Relaxed surfaces of BaY2Pd3 (P4/mmm)

Miller indices refer to the conventional cell with roughly a = 3.7 Å, c = 10.9 Å. A slab's termination, or an adsorbate's site, needn't be the most stable one. Unless it was free, the lattice is the bulk crystal's, which may come from another functional.

A (001) slab with Ba beyond the crystal's formula (2 Ba, 3 Pd and 2 Y atoms), relaxed in r2SCAN:
7
Lattice="3.5888 0 0 0 3.5888 0 0 0 26.8809" pbc="T T F"
Ba 0 0 8.055
Pd 1.794 1.794 10.2
Y 0 0 11.71
Pd 1.794 1.794 13.44
Y 0 0 15.171
Pd 1.794 1.794 16.681
Ba 0 0 18.826

A (001) slab (2 Ba, 6 Pd and 4 Y atoms), relaxed in r2SCAN:
12
Lattice="5.0754 0 0 0 5.0754 0 0 0 26.8809" pbc="T T F"
Ba 0 0 8.228
Pd 2.538 0 10.302
Pd 0 2.538 10.302
Y 2.538 2.538 11.556
Y 0 0 11.861
Pd 2.538 0 13.44
Pd 0 2.538 13.44
Y 2.538 2.538 15.02
Y 0 0 15.324
Pd 2.538 0 16.579
Pd 0 2.538 16.579
Ba 2.538 2.538 18.653

A (001) slab with Ba2Pd beyond the crystal's formula (3 Ba, 4 Pd and 2 Y atoms), relaxed in r2SCAN:
9
Lattice="3.5888 0 0 0 3.5888 0 0 0 30.3188" pbc="T T F"
Ba 0 0 7.652
Pd 1.794 1.794 9.753
Y 0 0 11.338
Pd 1.794 1.794 12.813
Ba 0 0 15.159
Pd 1.794 1.794 17.506
Y 0 0 18.981
Pd 1.794 1.794 20.566
Ba 0 0 22.666

A (001) slab with Pd2 beyond the crystal's formula (2 Ba, 8 Pd and 4 Y atoms), relaxed in r2SCAN:
14
Lattice="5.0754 0 0 0 5.0754 0 0 0 26.8809" pbc="T T F"
Ba 2.538 2.538 8.092
Pd 0 0 8.974
Pd 2.538 0 10.269
Pd 0 2.538 10.269
Y 0 0 11.708
Y 2.538 2.538 11.755
Pd 2.538 0 13.44
Pd 0 2.538 13.44
Y 2.538 2.538 15.126
Y 0 0 15.173
Pd 2.538 0 16.612
Pd 0 2.538 16.612
Pd 0 0 17.907
Ba 2.538 2.538 18.789
